Relaxed point defects in KSc2CuSe4 (Cmcm)

Each is one defect in a periodic cell, named by the atoms that it adds and removes. Nearby atoms may have rearranged, and its site needn't be the most stable one. Unless it was free, the lattice is the bulk crystal's, which may come from another functional.

Cu in place of one Sc atom (Cu11K10Sc19Se40, charge -1, atomic moments summing to 0.8 μB), relaxed in r2SCAN:
80
Lattice="-9.8523 -6.7503 0 9.8523 -6.7503 0 0 0 13.8545" pbc="T T T"
Se -0.003 -6.76 -0.001
Sc -5.999 -5.063 0.828
Sc 5.992 -5.066 0.823
Sc 1.995 -4.998 0.849
Sc -2.004 -5 0.85
Se -1.993 -9.962 1.442
Se 1.995 -9.959 1.445
Se -4 -3.295 1.421
Se -0.003 -3.271 1.424
Se 3.996 -3.297 1.421
Cu 0.001 -11.097 1.932
K -1.98 -1.606 3.31
K 1.984 -1.61 3.307
K -3.941 -8.335 3.414
K 3.946 -8.33 3.413
Se -1.987 -5.896 3.45
Se 1.986 -5.895 3.449
Cu -1.968 -11.329 3.452
Cu 1.99 -11.328 3.473
K -0.001 -8.275 3.473
Se -5.928 -5.924 3.47
Se 5.935 -5.918 3.47
Cu -3.958 -4.567 3.463
Cu -0.001 -4.571 3.463
Cu 3.96 -4.568 3.462
Se 0.008 -12.705 3.679
Se -3.938 -3.184 5.436
Se 0.003 -3.175 5.424
Se 3.945 -3.186 5.436
Se -1.96 -9.948 5.457
Se 1.967 -9.942 5.465
Sc -5.908 -4.943 6.01
Sc -1.97 -4.936 5.978
Sc 1.969 -4.939 5.978
Sc 5.909 -4.945 6.006
Sc -0.006 -11.687 6.132
Se -3.939 -6.735 6.907
Se -0.003 -6.729 6.902
Se 3.944 -6.736 6.911
Se -7.87 -6.721 6.988
Se 7.874 -6.728 6.981
Sc -5.903 -8.525 7.845
Sc -1.969 -8.509 7.847
Sc 5.907 -8.529 7.843
Sc -0.001 -1.781 7.844
Sc 1.967 -8.512 7.851
Se -3.927 -10.28 8.376
Se 3.926 -10.281 8.38
Se -0.004 -10.246 8.431
Se -1.977 -3.534 8.363
Se 1.972 -3.531 8.361
K -0.001 -5.166 10.343
K -1.943 -11.945 10.425
K 1.935 -11.946 10.43
Cu -3.925 -8.942 10.378
Cu 3.921 -8.937 10.383
Se -5.903 -7.609 10.369
Se -1.981 -7.563 10.357
Se 1.967 -7.574 10.363
Se 5.9 -7.61 10.365
K -3.963 -5.167 10.367
K 3.956 -5.168 10.36
Cu -1.987 -2.198 10.372
Cu 1.981 -2.196 10.37
Se -0.003 -0.876 10.384
Cu -0.016 -8.93 10.47
Se 1.961 -3.58 12.35
Se -3.912 -10.322 12.353
Se -0.008 -10.262 12.403
Se 3.907 -10.321 12.355
Se -1.962 -3.58 12.352
Sc -5.924 -8.58 12.935
Sc -1.939 -8.564 12.898
Sc 1.931 -8.571 12.908
Sc 5.923 -8.586 12.934
Sc 0.002 -1.769 12.968
Se -7.794 -6.888 13.828
Se 7.784 -6.892 13.826
Se -3.927 -6.791 13.846
Se 3.923 -6.794 13.846

Sc in place of one Se atom (Cu10K10Sc21Se39, charge +1), relaxed in r2SCAN:
80
Lattice="-9.8523 -6.7503 0 9.8523 -6.7503 0 0 0 13.8545" pbc="T T T"
Se 3.979 -6.644 0.01
Se 8.061 -6.53 0.071
Sc -0.157 -11.066 0.698
Sc -2.003 -4.856 0.927
Sc 2.026 -4.871 0.929
Sc -5.942 -4.823 0.922
Sc 5.915 -4.828 0.928
Se 1.975 -9.802 1.544
Se -3.953 -3.096 1.527
Se -2.1 -9.681 1.592
Se 3.937 -3.076 1.553
Se 0.021 -2.936 1.592
Sc 0.143 -0.242 1.784
Cu 1.183 -11.562 3.32
Cu -1.254 -11.603 3.384
Se -6.21 -5.824 3.4
Se -2.037 -5.813 3.438
Se 2.018 -5.817 3.446
Se 6.17 -5.826 3.426
Cu -4.138 -4.575 3.436
Cu -0.011 -4.551 3.426
Cu 4.114 -4.569 3.449
K -0.011 -8.216 3.597
K 3.973 -8.236 3.582
K -4.02 -8.212 3.66
K -2.074 -1.66 3.862
K 2.093 -1.693 3.928
Se -1.932 -10.101 5.4
Se 1.919 -10.099 5.386
Se -4.012 -3.348 5.524
Se -0.009 -3.344 5.54
Se 4.01 -3.37 5.554
Sc -5.991 -5.055 6.027
Sc 5.983 -5.072 6.025
Sc -2.011 -5.064 6.065
Sc 1.994 -5.069 6.067
Sc -0.006 -11.724 6.202
Se -7.908 -6.859 6.908
Se -3.971 -6.864 6.861
Se 3.959 -6.875 6.862
Se 7.908 -6.868 6.909
Se -0.005 -6.848 6.854
Sc -1.972 -8.619 7.799
Sc 1.967 -8.616 7.796
Sc -5.884 -8.641 7.892
Sc 5.881 -8.646 7.872
Sc -0.002 -1.919 7.864
Se -3.892 -10.371 8.423
Se 3.892 -10.375 8.421
Se -2.003 -3.639 8.44
Se 1.987 -3.638 8.438
Se 0 -10.345 8.456
Cu -0.008 -8.73 10.239
Se -2.02 -7.525 10.303
Se 2.014 -7.533 10.309
Se 0.023 -0.875 10.345
Cu -3.924 -8.946 10.37
Cu 3.937 -8.936 10.362
Se -5.901 -7.618 10.383
Se 5.926 -7.626 10.385
Cu -1.949 -2.204 10.374
Cu 1.991 -2.216 10.377
K -1.944 -11.945 10.487
K 1.96 -11.937 10.494
K -0.006 -5.162 10.495
K 4.012 -5.177 10.464
K -3.992 -5.15 10.525
Se -0.008 -10.049 12.23
Se -3.886 -10.227 12.414
Se 3.872 -10.189 12.422
Se -1.994 -3.46 12.44
Se 2.043 -3.55 12.396
Sc 0.089 -1.858 12.821
Sc -5.834 -8.493 12.99
Sc 5.832 -8.518 12.958
Sc -1.993 -8.34 12.961
Sc 1.958 -8.349 12.973
Se -7.877 -6.73 13.776
Se -3.961 -6.605 13.812
Se -0.006 -6.581 13.849

Sc in place of one Se atom (Cu10K10Sc21Se39, charge +3), loosely relaxed in r2SCAN:
80
Lattice="-9.8523 -6.7503 0 9.8523 -6.7503 0 0 0 13.8545" pbc="T T T"
Se -8.043 -6.595 0.026
Se 8.027 -6.599 0.016
Sc -0.001 -11.089 0.645
Sc 2.052 -4.908 0.949
Sc -2.059 -4.904 0.95
Sc -5.926 -4.799 0.973
Sc 5.927 -4.793 0.971
Se -1.993 -9.753 1.516
Se 1.991 -9.759 1.522
Se -3.944 -3.092 1.529
Se 3.939 -3.094 1.528
Se -0.006 -2.913 1.609
Sc -0.014 -0.31 1.814
Cu -1.233 -11.598 3.296
Cu 1.226 -11.606 3.287
Se -6.192 -5.838 3.395
Se -2.031 -5.815 3.436
Se 2.031 -5.816 3.436
Se 6.194 -5.834 3.398
Cu -4.131 -4.57 3.437
Cu 0 -4.56 3.421
Cu 4.132 -4.57 3.438
K -3.978 -8.239 3.615
K -0.003 -8.215 3.596
K 3.979 -8.238 3.618
K 2.103 -1.683 3.943
K -2.105 -1.681 3.952
Se -1.905 -10.135 5.376
Se 1.907 -10.135 5.376
Se -4.023 -3.382 5.545
Se 0.002 -3.367 5.536
Se 4.024 -3.379 5.544
Sc -5.996 -5.076 6.045
Sc 5.993 -5.075 6.044
Sc -2.011 -5.077 6.093
Sc 2.01 -5.076 6.092
Sc -0.002 -11.744 6.218
Se -0.002 -6.862 6.848
Se -7.906 -6.869 6.922
Se -3.967 -6.876 6.852
Se 3.968 -6.878 6.853
Se 7.904 -6.867 6.924
Sc -1.975 -8.621 7.761
Sc 1.975 -8.621 7.757
Sc -0.004 -1.926 7.831
Sc -5.882 -8.644 7.868
Sc 5.882 -8.648 7.87
Se -3.894 -10.367 8.415
Se 3.889 -10.369 8.415
Se -0.002 -10.339 8.432
Se -1.996 -3.634 8.446
Se 1.989 -3.631 8.444
Cu 0.003 -8.747 10.219
Se -2.013 -7.543 10.294
Se 2.015 -7.54 10.295
Se 0.001 -0.864 10.324
K -1.966 -11.949 10.432
K 1.965 -11.949 10.436
Cu -3.929 -8.946 10.369
Cu 3.928 -8.948 10.372
Se -5.913 -7.631 10.406
Se 5.911 -7.63 10.402
Cu -1.966 -2.213 10.394
Cu 1.965 -2.217 10.393
K -3.987 -5.169 10.477
K -0.001 -5.172 10.488
K 3.985 -5.167 10.474
Se 0.001 -10.035 12.226
Se -3.869 -10.221 12.418
Se 3.868 -10.219 12.419
Se -2.001 -3.488 12.449
Se 2.001 -3.489 12.45
Sc 0.002 -1.815 12.733
Sc -5.82 -8.539 12.934
Sc 5.822 -8.538 12.932
Sc -1.992 -8.326 12.908
Sc 1.993 -8.323 12.902
Se -3.988 -6.629 13.837
Se -0.001 -6.555 13.837
Se 3.985 -6.629 13.841

Sc in place of one Se atom (Cu10K10Sc21Se39, charge +5), relaxed in r2SCAN:
80
Lattice="-9.8523 -6.7503 0 9.8523 -6.7503 0 0 0 13.8545" pbc="T T T"
Se -7.923 -6.907 0.144
Se -4.079 -6.917 0.138
Se 4.078 -6.917 0.132
Se 7.926 -6.906 0.144
Se 0.003 -6.875 0.477
Sc -2.369 -5.2 0.933
Sc 2.37 -5.201 0.939
Sc 0 -11.788 1.031
Sc -6.015 -5.039 1.027
Sc 6.016 -5.04 1.027
Se -4.006 -3.274 1.461
Se 4.008 -3.276 1.464
Se -1.938 -10.015 1.563
Se 1.939 -10.015 1.561
K -1.969 -1.597 3.327
K 1.973 -1.596 3.326
K -3.923 -8.261 3.43
K 3.926 -8.261 3.429
Se -2.003 -5.775 3.445
K 0.001 -8.249 3.526
Se 2.007 -5.777 3.452
Cu -4.003 -4.489 3.548
Se 0.002 -12.663 3.606
Cu -1.949 -11.328 3.555
Cu 1.955 -11.327 3.556
Se -5.931 -5.885 3.585
Se 5.936 -5.885 3.584
Cu 4.009 -4.493 3.55
Cu 0.002 -4.764 3.893
Se 0.004 -3.024 5.425
Se -1.954 -9.865 5.452
Se 1.96 -9.862 5.453
Se -4.001 -3.043 5.459
Se 4.008 -3.042 5.459
Sc -2.07 -4.746 6.022
Sc 2.075 -4.741 6.024
Sc 0.002 -11.609 6.109
Sc -5.935 -4.82 6.089
Sc 5.937 -4.821 6.09
Se -0.001 -6.684 6.634
Se -3.917 -6.545 7.027
Se 3.918 -6.541 7.03
Se -7.879 -6.574 7.063
Se 7.88 -6.573 7.063
Sc -1.946 -8.42 7.635
Sc 1.944 -8.418 7.641
Sc -0.001 -1.627 7.748
Sc -5.84 -8.35 7.862
Sc 5.84 -8.35 7.858
Se -2.052 -3.314 8.338
Se 2.046 -3.313 8.342
Se -3.859 -10.037 8.46
Se -0.004 -10.001 8.489
Se 3.855 -10.037 8.458
K -0.004 -5.237 9.262
K -4.019 -5.101 10.228
K 4.023 -5.101 10.233
K -1.942 -11.905 10.278
K 1.943 -11.903 10.276
Se 0.002 -0.896 10.407
Cu 3.879 -8.794 10.548
Se -5.953 -7.618 10.524
Se 5.958 -7.624 10.522
Cu -1.952 -2.297 10.522
Cu 1.961 -2.296 10.527
Cu -3.873 -8.792 10.55
Cu 0.001 -8.745 10.582
Se -1.901 -7.331 10.792
Se 1.906 -7.333 10.777
Sc 0.006 -5.873 12.064
Se -3.946 -10.385 12.379
Se 0.003 -10.387 12.415
Se 3.955 -10.387 12.377
Se -1.756 -3.753 12.501
Se 1.763 -3.75 12.506
Sc 0.003 -1.639 12.819
Sc 5.938 -8.65 12.957
Sc -5.93 -8.649 12.959
Sc -2.013 -8.793 13.069
Sc 2.024 -8.794 13.065

Sc in place of one Se atom (Cu10K10Sc21Se39, charge +2, atomic moments summing to 0.8 μB), relaxed in r2SCAN:
80
Lattice="-9.8523 -6.7503 0 9.8523 -6.7503 0 0 0 13.8545" pbc="T T T"
Se 3.973 -6.634 0
Se 8.024 -6.62 0.04
Sc -0.058 -11.139 0.662
Sc -2.025 -4.865 0.943
Sc -5.946 -4.82 0.94
Sc 2.021 -4.859 0.952
Sc 5.928 -4.807 0.96
Se 1.992 -9.791 1.544
Se -3.947 -3.099 1.528
Se 3.937 -3.087 1.539
Se -2.032 -9.749 1.559
Se 0.014 -2.944 1.584
Sc 0.12 -0.228 1.852
Cu 1.231 -11.591 3.339
Cu -1.228 -11.603 3.365
Se -6.203 -5.837 3.4
Se -2.035 -5.813 3.438
Se 2.023 -5.812 3.445
Se 6.179 -5.822 3.417
Cu -4.135 -4.574 3.438
Cu 4.118 -4.567 3.446
Cu -0.007 -4.549 3.431
K -3.995 -8.23 3.627
K -0.001 -8.22 3.592
K 3.98 -8.231 3.596
K -2.087 -1.67 3.888
K 2.095 -1.693 3.961
Se -1.924 -10.11 5.389
Se 1.925 -10.103 5.389
Se -4.014 -3.358 5.532
Se -0.009 -3.354 5.544
Se 4.018 -3.374 5.553
Sc -5.99 -5.056 6.044
Sc 5.989 -5.071 6.045
Sc -2.015 -5.067 6.083
Sc 1.999 -5.069 6.085
Sc -0.002 -11.729 6.202
Se -7.907 -6.856 6.922
Se -3.969 -6.867 6.86
Se 3.96 -6.871 6.862
Se 7.907 -6.866 6.914
Se -0.004 -6.848 6.859
Sc -1.972 -8.623 7.778
Sc 1.969 -8.62 7.782
Sc -5.886 -8.64 7.878
Sc 5.879 -8.641 7.873
Sc -0.006 -1.916 7.854
Se -3.9 -10.363 8.427
Se 3.896 -10.367 8.424
Se -0.003 -10.341 8.445
Se -2.003 -3.628 8.447
Se 1.986 -3.626 8.447
Cu -0.007 -8.733 10.226
Se -2.023 -7.53 10.304
Se 2.014 -7.534 10.311
Se 0.004 -0.856 10.34
Cu -3.934 -8.937 10.375
Cu 3.936 -8.934 10.37
Se -5.914 -7.613 10.39
Se 5.918 -7.613 10.394
Cu -1.962 -2.196 10.384
Cu 1.971 -2.201 10.388
K -1.96 -11.928 10.466
K 1.964 -11.923 10.466
K -3.992 -5.156 10.507
K -0.005 -5.165 10.491
K 3.991 -5.163 10.481
Se -0.003 -10.036 12.224
Se -3.891 -10.206 12.426
Se 3.892 -10.188 12.427
Se -2 -3.485 12.432
Se 2.004 -3.503 12.424
Sc 0.008 -1.819 12.791
Sc -5.865 -8.504 12.946
Sc -1.996 -8.358 12.927
Sc 1.974 -8.361 12.935
Sc 5.856 -8.504 12.953
Se -7.928 -6.648 13.791
Se -3.96 -6.618 13.834
Se 0.001 -6.573 13.848

Sc in place of one Se atom (Cu10K10Sc21Se39, charge +4, atomic moments summing to 0.7 μB), loosely relaxed in r2SCAN:
80
Lattice="-9.8523 -6.7503 0 9.8523 -6.7503 0 0 0 13.8545" pbc="T T T"
Se -7.926 -6.892 0.136
Se -4.081 -6.92 0.127
Se 4.078 -6.92 0.122
Se 7.932 -6.889 0.137
Se -0.001 -6.846 0.491
Sc -2.385 -5.204 0.921
Sc 2.388 -5.199 0.926
Sc -0.003 -11.801 0.987
Sc -6.03 -5.046 0.99
Sc 6.025 -5.049 0.988
Se -4.012 -3.264 1.472
Se 4.012 -3.259 1.476
Se -1.937 -10 1.569
Se 1.936 -10 1.567
K -1.975 -1.59 3.326
K 1.978 -1.588 3.327
K -3.918 -8.261 3.424
K 3.922 -8.263 3.422
K 0.001 -8.254 3.522
Se -2.003 -5.775 3.451
Se 2.007 -5.777 3.457
Se 0.001 -12.661 3.603
Cu -1.954 -11.327 3.554
Cu 1.957 -11.325 3.555
Se -5.929 -5.883 3.583
Se 5.932 -5.884 3.582
Cu -4.003 -4.486 3.553
Cu 4.007 -4.488 3.555
Cu 0.002 -4.758 3.882
Se 0.004 -3.03 5.426
Se -1.954 -9.862 5.456
Se 1.962 -9.858 5.458
Se -4.003 -3.04 5.463
Se 4.009 -3.038 5.464
Sc -2.073 -4.752 6.017
Sc 2.078 -4.747 6.018
Sc 0.003 -11.612 6.091
Sc -5.934 -4.823 6.075
Sc 5.935 -4.824 6.075
Se 0 -6.692 6.654
Se -3.915 -6.552 7.027
Se 3.915 -6.55 7.03
Se -7.876 -6.576 7.061
Se 7.877 -6.575 7.06
Sc -1.941 -8.43 7.66
Sc 1.94 -8.428 7.668
Sc -0.001 -1.622 7.755
Sc -5.838 -8.353 7.878
Sc 5.837 -8.352 7.873
Se -2.052 -3.317 8.336
Se 2.047 -3.317 8.339
Se 3.857 -10.051 8.46
Se -3.861 -10.05 8.461
Se -0.003 -10.032 8.485
K -0.003 -5.23 9.272
K -4.012 -5.103 10.239
K 4.017 -5.105 10.243
K -1.941 -11.908 10.299
K 1.944 -11.906 10.298
Se 0.004 -0.9 10.402
Cu -3.862 -8.79 10.546
Cu 3.869 -8.791 10.543
Se -5.947 -7.618 10.519
Se 5.953 -7.624 10.515
Cu -1.957 -2.292 10.519
Cu 1.969 -2.291 10.522
Cu 0 -8.775 10.571
Se -1.891 -7.342 10.773
Se 1.896 -7.345 10.758
Sc 0.007 -5.851 12.084
Se -3.957 -10.388 12.372
Se 0.006 -10.377 12.422
Se 3.966 -10.389 12.371
Se -1.767 -3.762 12.492
Se 1.776 -3.758 12.494
Sc 0 -1.646 12.828
Sc -5.962 -8.631 12.991
Sc 5.968 -8.623 12.991
Sc -2.036 -8.789 13.084
Sc 2.053 -8.785 13.082

Sc in place of one K atom (Cu10K9Sc21Se40, charge +2), loosely relaxed in r2SCAN:
80
Lattice="-9.8523 -6.7503 0 9.8523 -6.7503 0 0 0 13.8545" pbc="T T T"
Se -7.888 -6.672 0.007
Se 7.886 -6.672 0.005
Sc -0.005 -11.62 0.946
Sc -5.877 -4.981 0.918
Sc 5.872 -4.982 0.917
Sc -2.03 -4.859 0.874
Sc 2.023 -4.857 0.874
Se -3.946 -3.19 1.511
Se -0.003 -3.193 1.478
Se 3.943 -3.19 1.51
Se -1.867 -9.702 1.559
Se 1.864 -9.704 1.562
Sc 0 -7.803 2.365
Se -0.001 -12.585 3.434
Cu -1.949 -11.212 3.446
Cu 1.948 -11.216 3.448
Se -1.89 -6.101 3.373
Se 1.887 -6.098 3.369
Se -5.957 -5.859 3.433
Se 5.959 -5.859 3.432
Cu -3.879 -4.678 3.414
Cu -0.003 -4.652 3.418
Cu 3.88 -4.677 3.414
K -1.932 -1.555 3.529
K 1.933 -1.554 3.526
K -4.034 -8.332 3.612
K 4.035 -8.33 3.614
Se -3.875 -3.337 5.437
Se 0.003 -3.338 5.437
Se 3.882 -3.337 5.435
Se -1.946 -9.932 5.47
Se 1.954 -9.935 5.472
Sc 0 -11.682 6.017
Sc -5.934 -4.967 6.027
Sc 5.939 -4.966 6.024
Sc -1.944 -5.046 6.111
Sc 1.946 -5.047 6.113
Se -7.885 -6.785 6.884
Se -3.952 -6.806 6.9
Se 3.955 -6.807 6.903
Se 7.886 -6.785 6.884
Se -0.001 -6.782 6.987
Sc -5.918 -8.567 7.806
Sc -1.974 -8.592 7.837
Sc 1.97 -8.59 7.838
Sc 5.92 -8.567 7.806
Sc -0.002 -1.799 7.813
Se -3.956 -10.317 8.399
Se -0.003 -10.329 8.422
Se 3.953 -10.313 8.399
Se -1.969 -3.555 8.389
Se 1.962 -3.553 8.389
K -0.002 -5.174 10.344
K -1.981 -11.947 10.422
K 1.983 -11.948 10.422
Cu -3.918 -8.958 10.404
Cu 3.919 -8.957 10.406
Cu 0.001 -8.942 10.398
Se -5.901 -7.626 10.371
Se -1.97 -7.6 10.393
Se 1.97 -7.599 10.396
Se 5.903 -7.625 10.371
K -3.946 -5.177 10.414
K 3.946 -5.177 10.412
Cu -1.972 -2.188 10.376
Cu 1.973 -2.186 10.378
Se 0 -0.86 10.365
Se -3.948 -10.272 12.436
Se 0.002 -10.275 12.406
Se 3.951 -10.271 12.436
Se -1.955 -3.508 12.39
Se 1.958 -3.509 12.389
Sc -2.012 -8.553 12.867
Sc 2.019 -8.552 12.87
Sc -5.931 -8.488 12.926
Sc 5.937 -8.491 12.925
Sc 0.003 -1.735 12.937
Se -3.97 -6.702 13.826
Se 0 -6.713 13.831
Se 3.971 -6.701 13.822

Sc in place of one Cu atom (Cu9K10Sc21Se40, charge +2), relaxed in r2SCAN:
80
Lattice="-9.8523 -6.7503 0 9.8523 -6.7503 0 0 0 13.8545" pbc="T T T"
Se -7.885 -6.751 0.009
Se 7.886 -6.753 0.011
Sc -2.096 -5.009 0.719
Sc 2.095 -5.01 0.722
Sc -0.003 -11.697 0.923
Sc -5.942 -4.945 0.913
Sc 5.939 -4.943 0.916
Se -3.928 -3.214 1.44
Se 0 -3.205 1.403
Se 3.928 -3.216 1.443
Se -1.971 -9.949 1.468
Se 1.97 -9.95 1.467
Se 0.001 -12.637 3.464
Cu -1.976 -11.308 3.464
Cu 1.977 -11.308 3.464
K -3.978 -8.36 3.462
K 0.001 -8.369 3.462
K 3.981 -8.361 3.462
Se -5.895 -5.876 3.464
Se -2.055 -5.947 3.46
Se 2.057 -5.948 3.466
Se 5.897 -5.877 3.464
Sc 0.001 -4.562 3.465
Cu -3.96 -4.503 3.464
Cu 3.96 -4.506 3.463
K -2.003 -1.501 3.461
K 2.006 -1.503 3.465
Se -1.966 -9.947 5.458
Se 1.975 -9.947 5.459
Se -3.923 -3.215 5.486
Se 0.004 -3.199 5.524
Se 3.934 -3.217 5.486
Sc 0.002 -11.695 6.004
Sc -5.938 -4.942 6.012
Sc 5.947 -4.945 6.014
Sc -2.09 -5.007 6.205
Sc 2.095 -5.008 6.207
Se -7.886 -6.753 6.917
Se -3.953 -6.76 6.936
Se 3.957 -6.762 6.941
Se 7.889 -6.753 6.919
Se -0.002 -6.74 6.932
Sc -1.956 -8.571 7.862
Sc 1.955 -8.569 7.862
Sc -5.91 -8.542 7.857
Sc 5.91 -8.544 7.856
Sc -0.001 -1.698 7.869
Se -3.95 -10.291 8.398
Se -0.002 -10.308 8.405
Se 3.946 -10.291 8.399
Se -1.944 -3.521 8.411
Se 1.941 -3.519 8.411
K -1.986 -11.917 10.389
K 1.987 -11.917 10.392
Cu -3.936 -8.936 10.39
Cu 0.002 -8.94 10.391
Cu 3.939 -8.935 10.392
Se -5.91 -7.6 10.391
Se -1.969 -7.603 10.39
Se 1.972 -7.603 10.391
Se 5.913 -7.601 10.392
K -3.933 -5.172 10.391
K 0.001 -5.198 10.39
K 3.936 -5.172 10.389
Cu -1.967 -2.17 10.389
Cu 1.97 -2.169 10.392
Se 0.001 -0.825 10.391
Se -3.945 -10.292 12.383
Se 0.001 -10.31 12.377
Se 3.95 -10.291 12.383
Se -1.94 -3.522 12.369
Se 1.946 -3.52 12.371
Sc -1.952 -8.568 12.921
Sc 1.957 -8.57 12.921
Sc -5.905 -8.542 12.927
Sc 5.915 -8.545 12.925
Sc 0.003 -1.698 12.914
Se -3.955 -6.762 13.843
Se 3.959 -6.765 13.843
Se 0.001 -6.737 13.851

One K vacancy (Cu20K19Sc40Se80, charge -1), relaxed in r2SCAN:
159
Lattice="-7.8819 13.5007 0 -5.9114 -6.7503 13.8545 5.9114 6.7503 13.8545" pbc="T T T"
Se -1.945 3.566 1.468
Se 0.008 0.849 3.463
Cu -1.919 2.238 3.463
K -3.877 5.174 3.463
Se -5.878 7.602 3.463
Cu -3.826 8.881 3.463
K -5.891 11.921 3.464
Se -5.905 3.541 5.464
Se -1.946 3.566 5.458
Se -7.878 10.277 5.464
Se -3.925 10.258 5.455
Sc -3.9 1.819 6.005
Sc -0.002 1.833 5.988
Sc -5.897 8.527 6.009
Sc -1.944 8.497 5.977
Se -1.967 0 6.922
Se -7.881 6.744 6.928
Se -3.941 6.741 6.939
Se -5.912 13.501 6.92
Se 0.002 6.779 7.009
Sc -3.942 -1.778 7.838
Sc -1.955 4.95 7.83
Sc -5.904 4.953 7.844
Sc 1.954 4.954 7.825
Sc -7.88 11.723 7.833
Sc -3.933 11.715 7.825
Se -3.941 3.205 8.398
Se -0.001 3.196 8.406
Se -9.851 9.965 8.383
Se -5.91 9.966 8.382
Se -1.971 9.965 8.38
Se -3.942 16.711 8.396
Cu -5.931 -2.201 10.383
Cu -1.985 -2.196 10.387
Se -3.955 -0.863 10.382
K -5.92 1.561 10.413
K -1.984 1.566 10.404
Cu -7.899 4.547 10.396
Cu -3.964 4.546 10.399
Cu -0.02 4.549 10.398
Cu 3.926 4.554 10.394
Se -9.863 5.891 10.393
Se -5.925 5.894 10.39
Se -1.987 5.886 10.399
Se 1.957 5.887 10.398
K -11.828 8.319 10.382
K -7.89 8.319 10.382
K -3.946 8.318 10.378
K -0.009 8.311 10.368
Cu -5.928 11.301 10.389
Cu -1.987 11.297 10.385
Se -7.892 12.645 10.388
Se -3.952 12.641 10.387
Se -0.014 12.644 10.39
K -5.917 15.069 10.4
K -1.979 15.069 10.4
Se -5.913 -3.553 12.375
Se -7.883 3.216 12.401
Se -3.944 3.212 12.404
Se -0.001 3.211 12.402
Se -9.854 9.961 12.384
Se -5.911 9.955 12.388
Se -1.969 9.954 12.387
Se 1.97 9.956 12.383
Se -3.94 16.715 12.398
Sc -5.912 4.958 12.941
Sc -1.977 4.957 12.945
Sc 1.968 4.972 12.943
Sc -7.885 11.707 12.94
Sc -3.938 11.706 12.935
Sc 0.006 11.704 12.937
Sc -1.97 18.474 12.948
Sc -7.868 -1.8 12.951
Sc -3.958 -1.795 12.955
Sc -9.846 4.965 12.955
Se -5.91 0.028 13.771
Se -1.965 -0.006 13.841
Se 0 6.747 13.865
Se -11.823 6.751 13.861
Se -7.882 6.752 13.861
Se -3.94 6.751 13.863
Se 3.944 6.75 13.858
Se -5.907 13.495 13.852
Se -1.97 13.494 13.852
Sc -5.912 -4.917 14.792
Sc -7.855 1.747 14.804
Sc -3.954 1.752 14.806
Sc -0.007 1.78 14.776
Sc -5.918 8.536 14.769
Sc -1.958 8.534 14.768
Sc -9.888 8.573 14.775
Sc 2.012 8.569 14.776
Sc -3.938 15.283 14.768
Sc 0.015 15.278 14.772
Se -3.966 -3.181 15.321
Se -9.837 3.508 15.326
Se -5.91 3.531 15.321
Se -1.976 3.511 15.333
Se 1.973 3.525 15.321
Se -7.881 10.294 15.319
Se -3.938 10.283 15.314
Se 0.006 10.292 15.317
Se -1.966 17.028 15.317
Cu -3.984 -4.498 17.316
K -2.024 -1.584 17.318
Se -7.788 0.764 17.318
Se -4.012 0.761 17.318
Se -0.015 0.837 17.317
Cu -2.05 2.118 17.317
Cu -5.895 2.198 17.317
K -7.892 5.191 17.317
K -3.932 5.177 17.318
K 0.013 5.18 17.318
K 3.946 5.181 17.318
Se -9.875 7.636 17.318
Se -5.905 7.606 17.318
Se -1.954 7.607 17.318
Se 2.003 7.626 17.318
Cu -7.878 8.942 17.318
Cu -3.927 8.944 17.318
Cu 0.023 8.95 17.318
K -5.908 11.926 17.318
K -1.954 11.929 17.318
Se -3.932 14.35 17.318
Cu -5.919 15.677 17.318
Cu -1.951 15.688 17.318
Se -3.967 -3.181 19.313
Se -5.91 3.53 19.314
Se -1.977 3.511 19.302
Se 1.973 3.524 19.315
Se -7.882 10.293 19.317
Se -3.938 10.283 19.321
Sc -3.954 1.752 19.829
Sc -0.008 1.779 19.86
Sc -5.919 8.536 19.867
Sc -1.958 8.534 19.868
Sc -9.889 8.573 19.86
Sc -3.938 15.283 19.868
Se -1.965 -0.008 20.793
Se -0.001 6.746 20.771
Se -7.882 6.752 20.774
Se -3.94 6.75 20.772
Se -5.907 13.494 20.783
Sc -5.912 4.957 21.694
Sc -1.977 4.956 21.69
Sc -7.884 11.707 21.695
Sc -3.937 11.705 21.7
Se -3.943 3.212 22.232
Se -0.001 3.21 22.233
Se -5.911 9.955 22.248
Se -1.969 9.953 22.249
K -1.985 1.566 24.233
Cu -3.964 4.546 24.236
Se -1.987 5.886 24.236
Cu -5.928 11.301 24.247
Se -7.892 12.645 24.247
K -3.946 8.318 24.258
Se -5.911 9.966 26.253
Se -3.942 6.742 27.696
